Relaxed structures from a DFT study of these cases:
- W in place of one Al atom in the top plane of the Al/Rh-terminated RhAl(110) surface
- W in place of one Al atom 2.2 Å below the Al/Rh-terminated RhAl(110) surface
- W in place of one Al atom 4.3 Å below the Al/Rh-terminated RhAl(110) surface

They can include metastable forms, forms that only their symmetry keeps from distorting, and reference structures, such as a clean host or a free molecule. Many lattices were held, and may come from another functional. Learned potentials proposed many of the starting structures, and made any amorphous part.

A slab (35 Al, 36 Rh and 1 W atoms), relaxed in rev-vdW-DF2 with the first 24 atoms held:
72
Lattice="8.9631 0 0 -2.9877 8.4505 0 0 0 24.1" pbc="T T F"
Rh 4.482 0 5.5
Al 1.992 0.704 5.5
Rh -0.498 1.408 5.5
Al 5.975 2.113 5.5
Rh 3.486 2.817 5.5
Al 0.996 3.521 5.5
Rh -1.494 4.225 5.5
Al 4.979 4.929 5.5
Rh 2.49 5.634 5.5
Al 0 6.338 5.5
Rh -2.49 7.042 5.5
Al 3.984 7.746 5.5
Al 0 0 7.613
Rh 6.473 0.704 7.613
Al 3.984 1.408 7.613
Rh 1.494 2.113 7.613
Al -0.996 2.817 7.613
Rh 5.477 3.521 7.613
Al 2.988 4.225 7.613
Rh 0.498 4.929 7.613
Al -1.992 5.634 7.613
Rh 4.482 6.338 7.613
Al 1.992 7.042 7.613
Rh -0.498 7.746 7.613
Rh 4.481 0.001 9.722
Al 1.991 0.704 9.714
Rh -0.498 1.408 9.728
Al 5.976 2.113 9.714
Rh 3.486 2.816 9.722
Al 0.994 3.52 9.71
Rh 7.466 4.223 9.725
Al 4.982 4.93 9.71
Rh 2.49 5.634 9.711
Al -0.002 6.337 9.71
Rh -2.487 7.044 9.725
Al 3.986 7.747 9.71
Al 0.003 0.001 11.846
Rh 6.467 0.698 11.827
Al 3.984 1.409 11.838
Rh 1.5 2.119 11.827
Al 7.965 2.816 11.846
Rh 5.467 3.522 11.829
Al 2.981 4.243 11.819
Rh 0.495 4.928 11.817
Al -1.992 5.634 11.846
Rh 4.485 6.339 11.817
Al 1.999 7.024 11.819
Rh -0.488 7.746 11.829
Rh 4.486 0.001 13.93
Rh -0.498 1.409 13.916
Rh 3.482 2.816 13.93
Rh 7.464 4.229 13.916
Rh 2.49 5.634 13.902
Rh -2.484 7.039 13.916
Al 1.966 0.695 13.957
Al 6.002 2.122 13.958
Al 0.983 3.536 13.975
Al 4.976 4.948 13.972
Al 0.003 6.32 13.972
Al 3.996 7.732 13.975
Rh 6.467 0.705 15.972
Rh 1.5 2.112 15.972
Rh 5.461 3.518 15.971
Rh 0.497 4.931 15.979
Rh 4.483 6.337 15.979
Rh -0.481 7.749 15.971
W 3.984 1.409 16.057
Al 7.956 2.831 16.191
Al -1.992 5.634 16.211
Al -2.976 8.437 16.191
Al 2.98 4.226 16.26
Al 2 7.041 16.259

A slab (35 Al, 36 Rh and 1 W atoms), relaxed in rev-vdW-DF2 with the first 24 atoms held:
72
Lattice="8.9631 0 0 -2.9877 8.4505 0 0 0 24.1" pbc="T T F"
Rh 4.482 0 5.5
Al 1.992 0.704 5.5
Rh -0.498 1.408 5.5
Al 5.975 2.113 5.5
Rh 3.486 2.817 5.5
Al 0.996 3.521 5.5
Rh -1.494 4.225 5.5
Al 4.979 4.929 5.5
Rh 2.49 5.634 5.5
Al 0 6.338 5.5
Rh -2.49 7.042 5.5
Al 3.984 7.746 5.5
Al 0 0 7.613
Rh 6.473 0.704 7.613
Al 3.984 1.408 7.613
Rh 1.494 2.113 7.613
Al -0.996 2.817 7.613
Rh 5.477 3.521 7.613
Al 2.988 4.225 7.613
Rh 0.498 4.929 7.613
Al -1.992 5.634 7.613
Rh 4.482 6.338 7.613
Al 1.992 7.042 7.613
Rh -0.498 7.746 7.613
Al 1.99 0.708 9.703
Rh 8.463 1.407 9.722
Al 5.975 2.113 9.71
Rh 3.488 2.818 9.722
Al 0.998 3.518 9.702
Rh -1.489 4.226 9.726
Al 4.98 4.931 9.713
Rh 2.488 5.632 9.726
Al 0 6.338 9.713
Rh -2.488 7.043 9.726
Al 3.983 7.745 9.713
Rh 1.489 8.45 9.726
Al 8.958 0.002 11.838
Rh 6.467 0.705 11.825
Al 3.981 1.412 11.838
Rh 1.494 2.112 11.811
Al -0.994 2.813 11.838
Rh 5.483 3.52 11.825
Al 2.992 4.223 11.838
Rh 0.501 4.928 11.836
Al -1.991 5.632 11.839
Rh 4.481 6.338 11.835
Al 1.991 7.043 11.839
Rh -0.501 7.747 11.836
Rh 4.47 0.002 13.919
Rh 8.458 1.403 13.901
Rh 3.492 2.822 13.901
Rh -1.483 4.223 13.919
Rh 2.488 5.63 13.917
Rh -2.489 7.046 13.917
Al 1.981 0.732 13.98
Al 5.975 2.112 13.979
Al 1.006 3.493 13.98
Al 4.998 4.919 13.982
Al 3.964 7.756 13.982
W 0 6.338 14.103
Rh 6.455 0.705 15.969
Rh 1.494 2.113 15.988
Rh 5.495 3.52 15.969
Rh 0.514 4.898 16.042
Rh 4.481 6.338 15.958
Rh -0.515 7.778 16.042
Al 8.925 0.018 16.214
Al 3.994 1.446 16.219
Al 7.956 2.779 16.219
Al 3.025 4.207 16.214
Al 6.946 5.627 16.257
Al 2.016 7.048 16.257

A slab (35 Al, 36 Rh and 1 W atoms), relaxed in rev-vdW-DF2 with the first 24 atoms held:
72
Lattice="8.9631 0 0 -2.9877 8.4505 0 0 0 24.1" pbc="T T F"
Rh 4.482 0 5.5
Al 1.992 0.704 5.5
Rh -0.498 1.408 5.5
Al 5.975 2.113 5.5
Rh 3.486 2.817 5.5
Al 0.996 3.521 5.5
Rh -1.494 4.225 5.5
Al 4.979 4.929 5.5
Rh 2.49 5.634 5.5
Al 0 6.338 5.5
Rh -2.49 7.042 5.5
Al 3.984 7.746 5.5
Al 0 0 7.613
Rh 6.473 0.704 7.613
Al 3.984 1.408 7.613
Rh 1.494 2.113 7.613
Al -0.996 2.817 7.613
Rh 5.477 3.521 7.613
Al 2.988 4.225 7.613
Rh 0.498 4.929 7.613
Al -1.992 5.634 7.613
Rh 4.482 6.338 7.613
Al 1.992 7.042 7.613
Rh -0.498 7.746 7.613
Rh 4.482 0 9.723
Al 1.99 0.696 9.711
Rh -0.493 1.407 9.733
Al 5.986 2.108 9.711
Rh 3.49 2.814 9.736
Al 0.986 3.517 9.704
Rh -1.494 4.225 9.741
Al 4.99 4.934 9.703
Rh 2.486 5.637 9.736
Al -0.01 6.342 9.711
Rh 6.469 7.043 9.733
Al 3.985 7.754 9.711
Rh 6.481 0.708 11.833
Rh 1.502 2.104 11.839
Rh 5.482 3.513 11.838
Rh 0.494 4.937 11.838
Rh 4.474 6.347 11.839
Rh -0.504 7.742 11.833
Al 0 0 11.857
Al 3.995 1.38 11.86
Al -0.98 2.808 11.858
W 2.988 4.225 11.902
Al 6.956 5.643 11.858
Al 1.981 7.071 11.86
Rh 4.482 0 13.931
Rh -0.491 1.407 13.917
Rh 3.497 2.797 13.943
Rh -1.493 4.225 13.905
Rh 2.479 5.653 13.943
Rh 6.467 7.044 13.917
Al 1.99 0.69 14.013
Al 5.993 2.104 14.012
Al 0.981 3.514 14.031
Al 4.996 4.937 14.031
Al -0.016 6.347 14.012
Al 3.986 7.761 14.013
Rh 6.479 0.706 16.001
Rh 1.507 2.109 15.998
Rh 5.478 3.514 15.996
Rh 0.499 4.937 15.997
Rh 4.47 6.342 15.998
Rh -0.503 7.744 16.001
Al 0 0 16.212
Al -0.99 2.816 16.208
Al 2.988 4.225 16.247
Al 6.967 5.635 16.208
Al 3.995 1.379 16.264
Al 1.981 7.072 16.264
